Relaxed structures: Zr5O8

In Zr5O8, a fraction x of the O atoms was replaced by Se. Every composition used one cell of 13 atoms with 8 of these sites, and the atoms and the lattice relaxed.

Zr5SeO7 (R3m), relaxed in PBEsol (Quantum ESPRESSO):
{"group": "R3m", "cell": {"a": 6.569, "c": 14.442}, "sites": [["O", "3a", 0, 0, 0.7552], ["O", "9b", 0.0016, 0.5008, 0.2391], ["O", "9b", 0.0159, 0.5079, 0.7575], ["Se", "3a", 0, 0, 0.2816], ["Zr", "3a", 0, 0, 0.4986], ["Zr", "3a", 0, 0, 0.9959], ["Zr", "9b", 0.0113, 0.5056, 0.493]]}

Zr5Se5O3 (Cm), relaxed in PBEsol (Quantum ESPRESSO):
{"group": "Cm", "cell": {"a": 11.871, "b": 6.985, "c": 7.832, "beta": 126.82}, "sites": [["O", "2a", 0.2093, 0, 0.6058], ["O", "2a", 0.2494, 0, 0.2967], ["O", "2a", 0.2869, 0.5, 0.3784], ["Se", "2a", 0.2549, 0.5, 0.7475], ["Se", "4b", 0.034, 0.2588, 0.7893], ["Se", "4b", 0.4617, 0.2394, 0.2015], ["Zr", "2a", 0.0003, 0, 0.4968], ["Zr", "2a", 0.0322, 0, 0.0378], ["Zr", "2a", 0.4794, 0, 0.4842], ["Zr", "4b", 0.2482, 0.2473, 0.4856]]}

Zr5Se7O (R3m), relaxed in PBEsol (Quantum ESPRESSO):
{"group": "R3m", "cell": {"a": 7.289, "c": 19.055}, "sites": [["O", "3a", 0, 0, 0.7921], ["Se", "3a", 0, 0, 0.2413], ["Se", "9b", 0.0117, 0.5058, 0.2536], ["Se", "9b", 0.173, 0.3459, 0.0755], ["Zr", "3a", 0, 0, 0.4983], ["Zr", "3a", 0, 0, 0.9982], ["Zr", "9b", 0.0171, 0.5086, 0.4942]]}
